Relaxed structures: C2/c VS4(010) on Fm-3m MgO(100)

1 cell of VS4(010) on 9 of MgO(100), with [001] along [01-3]; the film is strained by +2.7% and −3.7% in the plane and +1.2% along its normal. The learned potential PET-MAD placed the film on the substrate, for up to three pairs of terminations. DFT then relaxed up to 6 Å on each side of the interface, with the rest of the substrate held and the rest of the film rigid, and the same atoms of each slab alone.

The interface (81 Mg, 81 O, 80 S and 20 V atoms), relaxed in r2SCAN+rVV10:
262
Lattice="2.9591 5.9181 0 -11.8363 2.9591 0 0 0 57.6" pbc="T T F"
O -4.441 1.479 6.786
O -1.482 1.479 6.786
Mg -8.88 2.959 6.802
Mg -5.921 2.959 6.802
Mg -2.962 2.959 6.802
Mg -0.003 2.959 6.802
O -10.359 4.438 6.786
O -7.4 4.438 6.786
O -4.441 4.438 6.786
O -1.482 4.438 6.786
O 1.477 4.438 6.786
Mg -8.88 5.918 6.802
Mg -5.921 5.918 6.802
Mg -2.962 5.918 6.802
Mg -0.003 5.918 6.802
Mg 2.956 5.918 6.802
O -7.4 7.397 6.786
O -4.441 7.397 6.786
Mg -4.441 1.479 8.89
Mg -1.482 1.479 8.89
O -8.88 2.958 8.909
O -5.921 2.958 8.909
O -2.962 2.958 8.909
O -0.003 2.958 8.909
Mg -10.359 4.439 8.89
Mg -7.4 4.439 8.89
Mg -4.441 4.439 8.89
Mg -1.482 4.439 8.89
Mg 1.477 4.439 8.89
O -8.88 5.918 8.909
O -5.921 5.918 8.909
O -2.962 5.918 8.909
O -0.003 5.918 8.909
O 2.956 5.918 8.909
Mg -7.4 7.397 8.89
Mg -4.441 7.397 8.89
O -4.44 1.479 11.002
O -1.481 1.479 11.002
Mg -8.879 2.959 10.985
Mg -5.92 2.959 10.985
Mg -2.961 2.959 10.985
Mg -0.002 2.959 10.985
O -10.359 4.438 11.002
O -7.4 4.438 11.002
O -4.44 4.438 11.002
O -1.481 4.438 11.002
O 1.478 4.438 11.002
Mg -8.879 5.918 10.985
Mg -5.92 5.918 10.985
Mg -2.961 5.918 10.985
Mg -0.002 5.918 10.985
Mg 2.957 5.918 10.985
O -7.4 7.397 11.002
O -4.44 7.397 11.002
O 0 0 13.085
Mg -4.439 1.48 13.085
Mg -1.48 1.479 13.085
O -8.877 2.959 13.085
O -5.918 2.959 13.085
O -2.959 2.959 13.085
O 0 2.959 13.085
Mg -10.357 4.439 13.085
Mg -7.398 4.439 13.085
Mg -4.439 4.439 13.085
Mg -1.479 4.439 13.085
Mg 1.48 4.439 13.085
O -8.877 5.918 13.085
O -5.918 5.918 13.085
O -2.959 5.918 13.085
O 0 5.918 13.085
Mg -7.398 7.398 13.085
Mg -4.439 7.398 13.085
Mg 0 0 15.177
O -4.439 1.48 15.177
O -1.48 1.479 15.177
Mg -8.877 2.959 15.177
Mg -5.918 2.959 15.177
Mg -2.959 2.959 15.177
Mg 0 2.959 15.177
O -10.357 4.439 15.177
O -7.398 4.439 15.177
O -4.439 4.439 15.177
O -1.479 4.439 15.177
O 1.48 4.439 15.177
Mg -8.877 5.918 15.177
Mg -5.918 5.918 15.177
Mg -2.959 5.918 15.177
Mg 0 5.918 15.177
O -7.398 7.398 15.177
O -4.439 7.398 15.177
O 0 0 17.27
Mg -4.439 1.48 17.27
Mg -1.48 1.479 17.27
O -8.877 2.959 17.27
O -5.918 2.959 17.27
O -2.959 2.959 17.27
O 0 2.959 17.27
Mg -10.357 4.439 17.27
Mg -7.398 4.439 17.27
Mg -4.439 4.439 17.27
Mg -1.479 4.439 17.27
Mg 1.48 4.439 17.27
O -8.877 5.918 17.27
O -5.918 5.918 17.27
O -2.959 5.918 17.27
O 0 5.918 17.27
Mg -7.398 7.398 17.27
Mg -4.439 7.398 17.27
Mg 0 0 19.367
O -4.438 1.479 19.373
O -1.48 1.479 19.372
Mg -8.876 2.959 19.366
Mg -5.917 2.959 19.368
Mg -2.959 2.959 19.369
Mg -0.001 2.959 19.368
O -10.357 4.439 19.37
O -7.397 4.438 19.37
O -4.438 4.438 19.372
O -1.48 4.438 19.373
O 1.478 4.439 19.371
Mg -8.878 5.918 19.366
Mg -5.918 5.918 19.366
Mg -2.958 5.918 19.368
Mg 0 5.918 19.368
O -7.397 7.397 19.369
O -4.437 7.397 19.371
O 0 0 21.465
Mg -4.437 1.477 21.475
Mg -1.48 1.477 21.474
O -8.875 2.957 21.463
O -5.916 2.959 21.471
O -2.959 2.959 21.473
O -0.002 2.958 21.471
Mg -10.355 4.437 21.469
Mg -7.398 4.44 21.469
Mg -4.438 4.44 21.474
Mg -1.48 4.44 21.475
Mg 1.479 4.439 21.47
O -8.878 5.919 21.463
O -5.918 5.917 21.465
O -2.958 5.918 21.471
O 0 5.917 21.471
Mg -7.397 7.397 21.468
Mg -4.437 7.396 21.47
Mg -8.874 2.956 23.546
Mg -8.879 5.92 23.547
Mg -5.92 5.926 23.547
Mg -8.874 8.868 23.546
O -4.432 1.478 23.598
O -1.48 1.471 23.605
Mg -5.921 2.951 23.551
Mg -2.959 2.958 23.553
Mg 0.003 2.966 23.553
O -10.349 4.425 23.583
O -7.404 4.45 23.585
O -4.437 4.446 23.604
O -1.485 4.439 23.6
O 1.485 4.439 23.588
Mg -2.958 5.923 23.565
Mg 0 5.912 23.566
O -7.397 7.397 23.593
O -4.443 7.396 23.587
S 0.09 2.518 26.205
S -5.956 3.353 26.202
S -3.2 1.407 27.024
S -9.347 2.936 27.039
S -2.663 4.452 27.039
S -8.357 5.88 27.049
S -6.352 1.863 27.524
S 0.482 3.993 27.544
V -1.339 2.537 28.065
V -4.53 3.314 28.062
V -7.249 3.999 28.066
V -10.457 4.812 28.067
S -0.426 0.411 28.599
S -5.443 5.437 28.609
S -3.404 1.434 29.037
S -9.137 2.885 29.049
S -2.469 4.407 29.052
S -8.569 5.922 29.058
S -0.072 1.875 29.963
S -5.799 3.963 29.962
S 1.334 4.902 31.415
S -4.242 6.865 31.415
S -10.059 2.978 32.261
S -7.642 5.818 32.263
S -3.912 1.423 32.353
S -1.953 4.408 32.364
S -6.932 2.478 32.724
S 1.067 3.367 32.721
V -5.777 6.959 33.263
V -8.968 7.761 33.261
V 0.143 5.48 33.364
V -3.047 6.28 33.361
S -1.011 1.002 33.894
S -4.852 4.843 33.892
S -9.829 2.904 34.264
S -7.878 5.892 34.267
S -4.141 1.501 34.358
S -1.724 4.34 34.37
S 1.674 5.397 35.21
S -4.578 6.37 35.204
S 0.196 2.427 36.691
S -6.064 3.422 36.692
S -3.204 1.38 37.539
S -2.661 4.458 37.538
S -9.351 2.928 37.641
S -8.351 5.862 37.63
S -6.33 1.887 37.997
S 0.465 3.957 38.001
V -1.338 2.52 38.54
V -4.529 3.322 38.538
V -7.255 4.001 38.641
V -10.445 4.8 38.637
S -0.414 0.405 39.169
S -5.449 5.44 39.17
S -3.439 1.454 39.543
S -2.432 4.384 39.541
S -9.122 2.861 39.647
S -8.58 5.939 39.634
S -0.139 1.932 40.48
S -5.724 3.918 40.487
S 1.334 4.902 41.968
S -4.242 6.865 41.968
S -10.059 2.978 42.814
S -7.642 5.818 42.816
S -3.912 1.423 42.906
S -1.953 4.408 42.917
S -6.932 2.478 43.277
S 1.067 3.367 43.274
V -5.777 6.959 43.816
V -8.968 7.761 43.814
V 0.143 5.48 43.917
V -3.047 6.28 43.914
S -1.011 1.002 44.447
S -4.852 4.843 44.445
S -9.829 2.904 44.818
S -7.878 5.892 44.82
S -4.141 1.501 44.911
S -1.724 4.34 44.923
S 1.674 5.397 45.763
S -4.578 6.37 45.757
S 0.149 2.462 47.158
S -6.02 3.382 47.158
S -3.2 1.4 48.022
S -2.675 4.451 48.02
S -9.347 2.923 48.09
S -8.363 5.89 48.088
S -6.346 1.892 48.503
S 0.473 3.956 48.498
V -1.338 2.522 49.037
V -4.537 3.33 49.036
V -7.257 4.01 49.084
V -10.453 4.8 49.085
S -0.436 0.399 49.649
S -5.436 5.453 49.645
S -3.43 1.451 50.033
S -2.443 4.401 50.028
S -9.114 2.875 50.101
S -8.595 5.935 50.096
S -0.078 1.899 50.967
S -5.793 3.961 50.97

The strained slab of C2/c VS4(010) alone (80 S and 20 V atoms), relaxed in r2SCAN+rVV10:
100
Lattice="2.9591 5.9181 0 -11.8363 2.9591 0 0 0 38.4" pbc="T T F"
S 0.131 2.474 6.798
S -5.967 3.37 6.796
S -3.19 1.395 7.671
S -9.318 2.92 7.718
S -2.646 4.443 7.68
S -8.355 5.879 7.725
S -6.335 1.879 8.121
S 0.496 3.958 8.13
V -1.317 2.52 8.684
V -4.52 3.313 8.683
V -7.231 3.995 8.712
V -10.443 4.799 8.713
S -0.415 0.398 9.24
S -5.423 5.434 9.246
S -3.405 1.431 9.676
S -9.112 2.873 9.723
S -2.433 4.398 9.685
S -8.562 5.918 9.73
S -0.07 1.872 10.594
S -5.77 3.954 10.593
S 1.354 4.891 12.027
S -4.223 6.855 12.027
S -10.039 2.967 12.873
S -7.623 5.808 12.874
S -3.893 1.413 12.965
S -1.934 4.397 12.976
S -6.913 2.467 13.336
S 1.087 3.356 13.332
V -5.758 6.948 13.875
V -8.948 7.75 13.873
V 0.162 5.47 13.976
V -3.028 6.269 13.973
S -0.991 0.991 14.506
S -4.833 4.833 14.504
S -9.81 2.893 14.876
S -7.859 5.882 14.878
S -4.122 1.49 14.97
S -1.704 4.33 14.982
S 1.693 5.387 15.822
S -4.559 6.36 15.815
S 0.216 2.416 17.303
S -6.044 3.412 17.303
S -2.642 4.447 18.149
S -3.184 1.369 18.151
S -8.332 5.851 18.241
S -9.332 2.917 18.253
S -6.311 1.877 18.609
S 0.485 3.946 18.612
V -4.51 3.312 19.149
V -1.319 2.509 19.151
V -10.425 4.79 19.249
V -7.236 3.99 19.252
S -0.394 0.394 19.78
S -5.43 5.43 19.782
S -3.42 1.443 20.155
S -2.412 4.373 20.153
S -8.56 5.929 20.246
S -9.102 2.85 20.258
S -0.12 1.921 21.092
S -5.704 3.907 21.099
S 1.354 4.891 22.58
S -4.223 6.855 22.58
S -10.039 2.967 23.426
S -7.623 5.808 23.427
S -3.893 1.413 23.518
S -1.934 4.397 23.529
S -6.913 2.467 23.889
S 1.087 3.356 23.886
V -5.758 6.948 24.428
V -8.948 7.75 24.426
V 0.162 5.47 24.529
V -3.028 6.269 24.526
S -0.991 0.991 25.059
S -4.833 4.833 25.057
S -9.81 2.893 25.429
S -7.859 5.882 25.432
S -4.122 1.49 25.523
S -1.704 4.33 25.535
S 1.693 5.387 26.375
S -4.559 6.36 26.368
S 0.168 2.452 27.77
S -6 3.372 27.77
S -3.18 1.39 28.634
S -2.655 4.441 28.632
S -9.328 2.913 28.702
S -8.343 5.879 28.7
S -6.327 1.882 29.115
S 0.492 3.946 29.11
V -1.319 2.512 29.648
V -4.517 3.319 29.648
V -7.237 4 29.695
V -10.434 4.789 29.697
S -0.416 0.389 30.261
S -5.416 5.442 30.256
S -3.41 1.44 30.645
S -2.424 4.391 30.64
S -9.094 2.864 30.712
S -8.576 5.924 30.708
S -0.058 1.888 31.579
S -5.774 3.95 31.581
